Relaxed structures from a DFT study of W(C2H5)F2 adsorbed on W(110)

They can include metastable forms and reference structures, such as a clean host or a free molecule. Learned potentials proposed many of the starting structures, and made any amorphous part.

A slab (C2F2H5W65), relaxed in rev-vdW-DF2 with the first 32 atoms held:
74
Lattice="10.9878 0 0 -3.6626 10.3594 0 0 0 25" pbc="T T F"
W 0 0 6
W 2.747 0 6
W 5.494 0 6
W 8.241 0 6
W -0.916 2.59 6
W 1.831 2.59 6
W 4.578 2.59 6
W 7.325 2.59 6
W -1.831 5.18 6
W 0.916 5.18 6
W 3.663 5.18 6
W 6.41 5.18 6
W -2.747 7.769 6
W 0 7.769 6
W 2.747 7.769 6
W 5.494 7.769 6
W 0.916 1.295 8.243
W 3.663 1.295 8.243
W 6.41 1.295 8.243
W 9.156 1.295 8.243
W 0 3.885 8.243
W 2.747 3.885 8.243
W 5.494 3.885 8.243
W 8.241 3.885 8.243
W -0.916 6.475 8.243
W 1.831 6.475 8.243
W 4.578 6.475 8.243
W 7.325 6.475 8.243
W -1.831 9.064 8.243
W 0.916 9.064 8.243
W 3.663 9.064 8.243
W 6.41 9.064 8.243
W 2.748 -0.001 10.492
W 5.486 0.01 10.494
W 8.241 0 10.488
W -0.897 2.576 10.5
W 1.843 2.586 10.492
W 4.596 2.615 10.454
W 7.336 2.586 10.488
W -1.825 5.172 10.489
W 0.916 5.178 10.487
W 3.658 5.187 10.487
W 6.411 5.18 10.494
W 8.224 7.747 10.459
W -0.01 7.773 10.493
W 2.728 7.783 10.499
W 5.486 7.771 10.488
W -3.659 10.352 10.491
W 9.157 1.291 12.649
W 0.003 3.882 12.649
W 5.496 3.888 12.635
W 1.829 6.475 12.641
W 7.325 6.472 12.639
W 3.66 9.066 12.646
W 3.699 1.339 12.669
W 6.439 1.301 12.651
W 2.746 3.913 12.651
W 8.248 3.879 12.662
W -0.912 6.445 12.651
W 4.569 6.48 12.659
W -1.867 9.018 12.661
W 6.379 9.054 12.652
W 0.932 1.27 12.798
W 0.865 9.09 12.83
H 1.6 8.589 14.588
W 2.761 0.058 14.656
F 0.983 1.195 14.886
C 0.74 9.089 15.213
H -0.406 7.244 15.523
H 1.351 9.79 15.81
C 0.209 7.953 16.099
F 2.817 0.465 16.542
H 1.038 7.386 16.557
H -0.408 8.358 16.914

A slab (C2F2H5W65), relaxed in rev-vdW-DF2 with the first 32 atoms held:
74
Lattice="10.9878 0 0 -3.6626 10.3594 0 0 0 25" pbc="T T F"
W 0 0 6
W 2.747 0 6
W 5.494 0 6
W 8.241 0 6
W -0.916 2.59 6
W 1.831 2.59 6
W 4.578 2.59 6
W 7.325 2.59 6
W -1.831 5.18 6
W 0.916 5.18 6
W 3.663 5.18 6
W 6.41 5.18 6
W -2.747 7.769 6
W 0 7.769 6
W 2.747 7.769 6
W 5.494 7.769 6
W 0.916 1.295 8.243
W 3.663 1.295 8.243
W 6.41 1.295 8.243
W 9.156 1.295 8.243
W 0 3.885 8.243
W 2.747 3.885 8.243
W 5.494 3.885 8.243
W 8.241 3.885 8.243
W -0.916 6.475 8.243
W 1.831 6.475 8.243
W 4.578 6.475 8.243
W 7.325 6.475 8.243
W -1.831 9.064 8.243
W 0.916 9.064 8.243
W 3.663 9.064 8.243
W 6.41 9.064 8.243
W 0 0 10.488
W 5.494 0 10.487
W 8.234 0.007 10.496
W -0.906 2.587 10.488
W 1.849 2.578 10.499
W 4.586 2.586 10.496
W 7.345 2.618 10.452
W -1.831 5.18 10.493
W 0.922 5.172 10.489
W 3.663 5.179 10.488
W 6.403 5.188 10.488
W -0.019 7.743 10.453
W 2.74 7.773 10.495
W 5.476 7.782 10.499
W 8.231 7.772 10.489
W -0.91 10.354 10.495
W 8.243 3.888 12.637
W -0.918 6.471 12.639
W 0.919 1.29 12.655
W 9.186 1.303 12.655
W 6.449 1.351 12.657
W 0.007 3.879 12.661
W 2.752 3.882 12.655
W 5.492 3.915 12.655
W 1.832 6.443 12.653
W 4.573 6.477 12.655
W 7.317 6.48 12.661
W 0.876 9.009 12.652
W -1.862 9.055 12.653
W 6.405 9.068 12.655
W 3.674 1.284 12.781
W 3.649 9.072 12.782
W 5.499 0.008 14.639
F 3.854 1.146 14.933
F 3.456 9.195 14.934
C 5.502 0.025 16.812
H 1.335 8.25 16.931
H -0.082 9.326 16.924
H 5.112 0.998 17.153
H 2.878 10.274 17.163
C 0.956 9.224 17.279
H 0.913 9.174 18.381

A slab (C2F2H5W65), relaxed in rev-vdW-DF2 with the first 32 atoms held:
74
Lattice="10.9878 0 0 -3.6626 10.3594 0 0 0 25" pbc="T T F"
W 0 0 6
W 2.747 0 6
W 5.494 0 6
W 8.241 0 6
W -0.916 2.59 6
W 1.831 2.59 6
W 4.578 2.59 6
W 7.325 2.59 6
W -1.831 5.18 6
W 0.916 5.18 6
W 3.663 5.18 6
W 6.41 5.18 6
W -2.747 7.769 6
W 0 7.769 6
W 2.747 7.769 6
W 5.494 7.769 6
W 0.916 1.295 8.243
W 3.663 1.295 8.243
W 6.41 1.295 8.243
W 9.156 1.295 8.243
W 0 3.885 8.243
W 2.747 3.885 8.243
W 5.494 3.885 8.243
W 8.241 3.885 8.243
W -0.916 6.475 8.243
W 1.831 6.475 8.243
W 4.578 6.475 8.243
W 7.325 6.475 8.243
W -1.831 9.064 8.243
W 0.916 9.064 8.243
W 3.663 9.064 8.243
W 6.41 9.064 8.243
W 0 0 10.488
W 2.741 0.008 10.489
W 5.494 -0.001 10.493
W 1.814 2.602 10.499
W 4.569 2.593 10.488
W 7.306 2.562 10.451
W 10.064 2.594 10.496
W -1.831 5.18 10.487
W 0.91 5.185 10.495
W 3.663 5.18 10.488
W 6.416 5.173 10.496
W -2.74 7.767 10.495
W 0.019 7.796 10.453
W 2.756 7.767 10.489
W 5.511 7.757 10.499
W 4.585 10.351 10.488
W 6.407 1.292 12.637
W 0.918 9.068 12.639
W 0.911 1.298 12.655
W 3.655 1.301 12.661
W 9.158 1.264 12.655
W 8.201 3.829 12.657
W 2.743 3.889 12.655
W 5.464 3.876 12.655
W -0.876 6.53 12.652
W 1.861 6.484 12.653
W 4.583 6.471 12.655
W -1.832 9.096 12.653
W 3.67 9.059 12.661
W 6.415 9.062 12.655
W -0.012 3.895 12.781
W 7.339 6.467 12.781
W 9.149 5.17 14.64
F -0.192 4.035 14.934
F 7.53 6.344 14.933
C 9.127 5.149 16.813
H -0.005 6.315 16.948
H -1.481 7.307 16.942
H 8.079 5.2 17.149
H -1.422 4.199 17.157
C -1.051 6.356 17.292
H -1.022 6.404 18.395

A slab (C2F2H5W65), relaxed in rev-vdW-DF2 with the first 32 atoms held:
74
Lattice="10.9878 0 0 -3.6626 10.3594 0 0 0 25" pbc="T T F"
W 0 0 6
W 2.747 0 6
W 5.494 0 6
W 8.241 0 6
W -0.916 2.59 6
W 1.831 2.59 6
W 4.578 2.59 6
W 7.325 2.59 6
W -1.831 5.18 6
W 0.916 5.18 6
W 3.663 5.18 6
W 6.41 5.18 6
W -2.747 7.769 6
W 0 7.769 6
W 2.747 7.769 6
W 5.494 7.769 6
W 0.916 1.295 8.243
W 3.663 1.295 8.243
W 6.41 1.295 8.243
W 9.156 1.295 8.243
W 0 3.885 8.243
W 2.747 3.885 8.243
W 5.494 3.885 8.243
W 8.241 3.885 8.243
W -0.916 6.475 8.243
W 1.831 6.475 8.243
W 4.578 6.475 8.243
W 7.325 6.475 8.243
W -1.831 9.064 8.243
W 0.916 9.064 8.243
W 3.663 9.064 8.243
W 6.41 9.064 8.243
W 0 0 10.488
W 5.494 0 10.487
W 8.234 0.007 10.496
W -0.906 2.587 10.488
W 1.849 2.578 10.499
W 4.587 2.586 10.496
W 7.345 2.618 10.451
W -1.831 5.18 10.493
W 0.922 5.172 10.489
W 3.663 5.179 10.488
W 6.403 5.188 10.488
W -0.019 7.743 10.453
W 2.74 7.772 10.495
W 5.476 7.782 10.499
W 8.231 7.773 10.489
W -0.91 10.354 10.495
W 8.243 3.888 12.637
W -0.918 6.471 12.639
W 0.919 1.29 12.655
W 9.186 1.303 12.655
W 6.449 1.351 12.657
W 0.008 3.879 12.661
W 2.752 3.882 12.655
W 5.492 3.915 12.655
W 1.832 6.443 12.653
W 4.573 6.477 12.655
W 7.317 6.48 12.661
W 0.876 9.009 12.652
W -1.861 9.055 12.653
W 6.405 9.068 12.655
W 3.674 1.284 12.781
W 3.648 9.072 12.782
W 5.501 0.01 14.639
F 3.855 1.145 14.935
F 3.457 9.195 14.933
C 5.524 0.029 16.812
H 1.476 8.229 16.93
H 0.003 9.227 16.955
H 2.91 10.336 17.146
H 5.086 0.978 17.159
C 1.052 9.18 17.29
H 1.032 9.123 18.392

A slab (C2F2H5W65), relaxed in rev-vdW-DF2 with the first 32 atoms held:
74
Lattice="10.9878 0 0 -3.6626 10.3594 0 0 0 25" pbc="T T F"
W 0 0 6
W 2.747 0 6
W 5.494 0 6
W 8.241 0 6
W -0.916 2.59 6
W 1.831 2.59 6
W 4.578 2.59 6
W 7.325 2.59 6
W -1.831 5.18 6
W 0.916 5.18 6
W 3.663 5.18 6
W 6.41 5.18 6
W -2.747 7.769 6
W 0 7.769 6
W 2.747 7.769 6
W 5.494 7.769 6
W 0.916 1.295 8.243
W 3.663 1.295 8.243
W 6.41 1.295 8.243
W 9.156 1.295 8.243
W 0 3.885 8.243
W 2.747 3.885 8.243
W 5.494 3.885 8.243
W 8.241 3.885 8.243
W -0.916 6.475 8.243
W 1.831 6.475 8.243
W 4.578 6.475 8.243
W 7.325 6.475 8.243
W -1.831 9.064 8.243
W 0.916 9.064 8.243
W 3.663 9.064 8.243
W 6.41 9.064 8.243
W 0 0 10.488
W 2.741 0.008 10.489
W 5.493 -0.001 10.493
W 1.814 2.602 10.499
W 4.569 2.593 10.488
W 7.306 2.562 10.451
W 10.064 2.594 10.496
W -1.831 5.18 10.487
W 0.911 5.185 10.495
W 3.663 5.18 10.488
W 6.416 5.173 10.496
W -2.74 7.767 10.495
W 0.019 7.796 10.453
W 2.756 7.766 10.489
W 5.511 7.757 10.499
W 4.585 10.351 10.488
W 6.407 1.292 12.637
W 0.918 9.068 12.639
W 0.911 1.298 12.655
W 3.655 1.301 12.661
W 9.159 1.264 12.655
W 8.201 3.829 12.657
W 2.743 3.889 12.655
W 5.465 3.876 12.655
W -0.876 6.53 12.652
W 1.862 6.484 12.653
W 4.583 6.471 12.655
W -1.832 9.096 12.653
W 3.671 9.059 12.661
W 6.415 9.062 12.655
W -0.011 3.895 12.781
W 7.339 6.467 12.782
W 9.15 5.169 14.64
F -0.192 4.033 14.934
F 7.531 6.343 14.935
C 9.133 5.138 16.813
H 0.044 6.233 16.949
H -1.394 7.28 16.953
H -1.449 4.171 17.149
H 8.09 5.225 17.155
C -0.999 6.311 17.297
H -0.965 6.353 18.399
